Relaxed structures from a DFT study of AlCl3 adsorbed on bare Cu(111)

They can include metastable forms and reference structures, such as a clean host or a free molecule. Learned potentials proposed many of the starting structures, and made any amorphous part.

A slab (AlCl3Cu64), relaxed in r2SCAN+rVV10 with the first 32 atoms held:
68
Lattice="10.07 0 0 -5.035 8.7209 0 0 0 27" pbc="T T F"
Cu 0 1.454 5
Cu 2.518 1.454 5
Cu 5.035 1.454 5
Cu 7.553 1.454 5
Cu -1.259 3.634 5
Cu 1.259 3.634 5
Cu 3.776 3.634 5
Cu 6.294 3.634 5
Cu -2.518 5.814 5
Cu 0 5.814 5
Cu 2.518 5.814 5
Cu 5.035 5.814 5
Cu -3.776 7.994 5
Cu -1.259 7.994 5
Cu 1.259 7.994 5
Cu 3.776 7.994 5
Cu 1.259 0.727 7.056
Cu 3.776 0.727 7.056
Cu 6.294 0.727 7.056
Cu 8.811 0.727 7.056
Cu 0 2.907 7.056
Cu 2.518 2.907 7.056
Cu 5.035 2.907 7.056
Cu 7.553 2.907 7.056
Cu -1.259 5.087 7.056
Cu 1.259 5.087 7.056
Cu 3.776 5.087 7.056
Cu 6.294 5.087 7.056
Cu -2.518 7.267 7.056
Cu 0 7.267 7.056
Cu 2.518 7.267 7.056
Cu 5.035 7.267 7.056
Cu 2.488 0.015 9.106
Cu 4.988 0.019 9.113
Cu 7.516 0.022 9.091
Cu 10.035 0.02 9.093
Cu 1.218 2.2 9.09
Cu 3.74 2.199 9.096
Cu 6.257 2.2 9.091
Cu 8.773 2.204 9.093
Cu -0.041 4.391 9.109
Cu 2.48 4.381 9.096
Cu 5.004 4.385 9.102
Cu 7.511 4.376 9.081
Cu -1.277 6.573 9.114
Cu 1.212 6.555 9.116
Cu 3.738 6.564 9.096
Cu 6.255 6.563 9.077
Cu -0.054 1.479 11.117
Cu 2.46 1.499 11.11
Cu 4.996 1.499 11.113
Cu 7.503 1.482 11.127
Cu -1.324 3.646 11.117
Cu 1.217 3.646 11.114
Cu 3.734 3.663 11.126
Cu 6.243 3.658 11.132
Cu -2.574 5.836 11.075
Cu 2.488 5.84 11.114
Cu 4.987 5.841 11.127
Cu -3.846 8.014 11.118
Cu 1.233 8.034 11.106
Cu 3.728 8.023 11.127
Cu -0.044 5.829 11.213
Cu -1.32 8.036 11.202
Al -1.653 6.425 13.276
Cl 0.302 5.527 13.71
Cl -1.4 8.577 13.663
Cl -3.211 5.583 14.43

A slab (AlCl3Cu64), relaxed in r2SCAN+rVV10 with the first 32 atoms held:
68
Lattice="10.07 0 0 -5.035 8.7209 0 0 0 27" pbc="T T F"
Cu 0 1.454 5
Cu 2.518 1.454 5
Cu 5.035 1.454 5
Cu 7.553 1.454 5
Cu -1.259 3.634 5
Cu 1.259 3.634 5
Cu 3.776 3.634 5
Cu 6.294 3.634 5
Cu -2.518 5.814 5
Cu 0 5.814 5
Cu 2.518 5.814 5
Cu 5.035 5.814 5
Cu -3.776 7.994 5
Cu -1.259 7.994 5
Cu 1.259 7.994 5
Cu 3.776 7.994 5
Cu 1.259 0.727 7.056
Cu 3.776 0.727 7.056
Cu 6.294 0.727 7.056
Cu 8.811 0.727 7.056
Cu 0 2.907 7.056
Cu 2.518 2.907 7.056
Cu 5.035 2.907 7.056
Cu 7.553 2.907 7.056
Cu -1.259 5.087 7.056
Cu 1.259 5.087 7.056
Cu 3.776 5.087 7.056
Cu 6.294 5.087 7.056
Cu -2.518 7.267 7.056
Cu 0 7.267 7.056
Cu 2.518 7.267 7.056
Cu 5.035 7.267 7.056
Cu 2.481 0.021 9.078
Cu 5.016 0.032 9.114
Cu 7.508 0.014 9.114
Cu 10.032 0.023 9.095
Cu 1.224 2.2 9.092
Cu 3.748 2.194 9.108
Cu 6.247 2.198 9.114
Cu 8.775 2.202 9.091
Cu -0.038 4.383 9.094
Cu 2.477 4.379 9.09
Cu 4.999 4.378 9.095
Cu 7.516 4.379 9.092
Cu -1.3 6.555 9.08
Cu 1.219 6.569 9.107
Cu 3.739 6.561 9.097
Cu 6.263 6.564 9.101
Cu -0.047 1.482 11.127
Cu 2.448 1.473 11.118
Cu 7.528 1.493 11.105
Cu -1.307 3.662 11.127
Cu 1.205 3.658 11.118
Cu 3.72 3.677 11.11
Cu 6.254 3.677 11.114
Cu -2.568 5.837 11.133
Cu -0.064 5.825 11.117
Cu 2.477 5.823 11.114
Cu 4.994 5.842 11.126
Cu -3.823 8.021 11.124
Cu -1.313 8.014 11.078
Cu 3.749 8.02 11.113
Cu 4.974 1.492 11.208
Cu 1.217 8.007 11.202
Al -0.344 8.56 13.276
Cl 4.895 1.991 13.68
Cl 1.637 7.706 13.69
Cl -1.863 7.652 14.431

A slab (AlCl3Cu64), relaxed in r2SCAN+rVV10 with the first 32 atoms held:
68
Lattice="10.07 0 0 -5.035 8.7209 0 0 0 27" pbc="T T F"
Cu 0 1.454 5
Cu 2.518 1.454 5
Cu 5.035 1.454 5
Cu 7.553 1.454 5
Cu -1.259 3.634 5
Cu 1.259 3.634 5
Cu 3.776 3.634 5
Cu 6.294 3.634 5
Cu -2.518 5.814 5
Cu 0 5.814 5
Cu 2.518 5.814 5
Cu 5.035 5.814 5
Cu -3.776 7.994 5
Cu -1.259 7.994 5
Cu 1.259 7.994 5
Cu 3.776 7.994 5
Cu 1.259 0.727 7.056
Cu 3.776 0.727 7.056
Cu 6.294 0.727 7.056
Cu 8.811 0.727 7.056
Cu 0 2.907 7.056
Cu 2.518 2.907 7.056
Cu 5.035 2.907 7.056
Cu 7.553 2.907 7.056
Cu -1.259 5.087 7.056
Cu 1.259 5.087 7.056
Cu 3.776 5.087 7.056
Cu 6.294 5.087 7.056
Cu -2.518 7.267 7.056
Cu 0 7.267 7.056
Cu 2.518 7.267 7.056
Cu 5.035 7.267 7.056
Cu 2.479 0.021 9.091
Cu 4.997 0.018 9.092
Cu 7.518 0.019 9.091
Cu 10.034 0.02 9.088
Cu 1.219 2.198 9.086
Cu 3.735 2.198 9.094
Cu 6.258 2.198 9.096
Cu 8.78 2.2 9.097
Cu -0.046 4.395 9.092
Cu 2.491 4.392 9.088
Cu 4.997 4.381 9.099
Cu 7.518 4.38 9.1
Cu -1.284 6.554 9.114
Cu 1.222 6.551 9.135
Cu 3.73 6.557 9.111
Cu 6.257 6.563 9.091
Cu -0.049 1.475 11.13
Cu 2.467 1.478 11.129
Cu 4.987 1.483 11.127
Cu 7.505 1.483 11.132
Cu -1.312 3.643 11.116
Cu 3.733 3.641 11.116
Cu 1.211 3.654 11.076
Cu 6.247 3.652 11.125
Cu -2.585 5.836 11.115
Cu 5.007 5.838 11.116
Cu -3.827 8.026 11.117
Cu -1.312 8.04 11.109
Cu 1.211 8.049 11.103
Cu 3.733 8.039 11.109
Cu -0.068 5.837 11.218
Cu 2.491 5.832 11.202
Al 1.242 4.756 13.275
Cl -0.496 6.034 13.696
Cl 2.992 6.027 13.673
Cl 1.238 2.985 14.428

A slab (AlCl3Cu64), relaxed in rev-vdW-DF2 with the first 32 atoms held:
68
Lattice="10.204 0 0 -5.102 8.8369 0 0 0 27.3591" pbc="T T F"
Cu 0 1.473 5.066
Cu 2.551 1.473 5.066
Cu 5.102 1.473 5.066
Cu 7.653 1.473 5.066
Cu -1.276 3.682 5.066
Cu 1.276 3.682 5.066
Cu 3.826 3.682 5.066
Cu 6.378 3.682 5.066
Cu -2.551 5.891 5.066
Cu 0 5.891 5.066
Cu 2.551 5.891 5.066
Cu 5.102 5.891 5.066
Cu -3.826 8.1 5.066
Cu -1.276 8.1 5.066
Cu 1.276 8.1 5.066
Cu 3.826 8.1 5.066
Cu 1.276 0.737 7.15
Cu 3.826 0.737 7.15
Cu 6.378 0.737 7.15
Cu 8.928 0.737 7.15
Cu 0 2.946 7.15
Cu 2.551 2.946 7.15
Cu 5.102 2.946 7.15
Cu 7.653 2.946 7.15
Cu -1.276 5.155 7.15
Cu 1.276 5.155 7.15
Cu 3.826 5.155 7.15
Cu 6.378 5.155 7.15
Cu -2.551 7.364 7.15
Cu 0 7.364 7.15
Cu 2.552 7.364 7.15
Cu 5.102 7.364 7.15
Cu 2.518 0.019 9.201
Cu 5.082 0.03 9.23
Cu 7.611 0.014 9.23
Cu 10.168 0.022 9.212
Cu 1.242 2.228 9.21
Cu 3.8 2.223 9.226
Cu 6.333 2.226 9.231
Cu 8.894 2.23 9.209
Cu -0.035 4.439 9.211
Cu 2.513 4.436 9.208
Cu 5.069 4.435 9.214
Cu 7.619 4.436 9.209
Cu -1.314 6.642 9.202
Cu 3.792 6.647 9.215
Cu 6.348 6.649 9.219
Cu 1.239 6.654 9.223
Cu -1.321 8.121 11.237
Cu -0.044 1.499 11.275
Cu 2.486 1.495 11.264
Cu 5.047 1.506 11.349
Cu 7.63 1.508 11.255
Cu -1.321 3.707 11.275
Cu 1.227 3.705 11.268
Cu 3.776 3.721 11.256
Cu 6.341 3.721 11.261
Cu -2.598 5.912 11.277
Cu -0.055 5.9 11.264
Cu 2.513 5.902 11.261
Cu 5.063 5.917 11.275
Cu -3.871 8.125 11.27
Cu 1.233 8.114 11.338
Cu 3.798 8.124 11.26
Al -0.299 8.687 13.45
Cl 4.957 1.996 13.903
Cl 1.637 7.784 13.938
Cl -1.929 7.746 14.457

A slab (AlCl3Cu64), relaxed in vdW-DF2 with the first 32 atoms held:
68
Lattice="10.6168 0 0 -5.3084 9.1944 0 0 0 28.4661" pbc="T T F"
Cu 0 1.533 5.271
Cu 2.655 1.533 5.271
Cu 5.308 1.533 5.271
Cu 7.963 1.533 5.271
Cu -1.327 3.831 5.271
Cu 1.327 3.831 5.271
Cu 3.981 3.831 5.271
Cu 6.636 3.831 5.271
Cu -2.655 6.13 5.271
Cu 0 6.13 5.271
Cu 2.655 6.13 5.271
Cu 5.308 6.13 5.271
Cu -3.981 8.428 5.271
Cu -1.327 8.428 5.271
Cu 1.327 8.428 5.271
Cu 3.981 8.428 5.271
Cu 1.327 0.766 7.439
Cu 3.981 0.766 7.439
Cu 6.636 0.766 7.439
Cu 9.289 0.766 7.439
Cu 0 3.065 7.439
Cu 2.655 3.065 7.439
Cu 5.308 3.065 7.439
Cu 7.963 3.065 7.439
Cu -1.327 5.363 7.439
Cu 1.327 5.363 7.439
Cu 3.981 5.363 7.439
Cu 6.636 5.363 7.439
Cu -2.655 7.662 7.439
Cu 0 7.662 7.439
Cu 2.655 7.662 7.439
Cu 5.308 7.662 7.439
Cu 2.64 0.006 9.598
Cu 5.279 0.017 9.591
Cu 7.93 0.01 9.591
Cu 10.591 0.018 9.579
Cu 1.301 2.313 9.577
Cu 3.968 2.307 9.6
Cu 6.602 2.311 9.597
Cu 9.264 2.313 9.576
Cu -0.026 4.612 9.576
Cu 2.625 4.61 9.579
Cu 5.285 4.609 9.585
Cu 7.941 4.609 9.575
Cu -1.355 6.918 9.595
Cu 1.302 6.918 9.59
Cu 3.956 6.91 9.587
Cu 6.613 6.91 9.586
Cu -0.028 1.549 11.735
Cu 2.601 1.562 11.715
Cu 7.963 1.558 11.715
Cu -1.357 3.847 11.736
Cu 1.298 3.845 11.734
Cu 3.952 3.854 11.716
Cu 6.614 3.857 11.721
Cu -2.688 6.135 11.721
Cu -0.023 6.114 11.714
Cu 2.628 6.14 11.722
Cu 5.279 6.146 11.739
Cu -4.016 8.442 11.717
Cu 3.958 8.444 11.722
Cu 5.281 1.533 11.794
Cu -1.339 8.45 11.789
Cu 1.274 8.457 11.772
Al 0.059 9.129 14.128
Cl 5.344 2.031 14.717
Cl -1.764 8.106 14.733
Cl 1.843 8.108 14.819
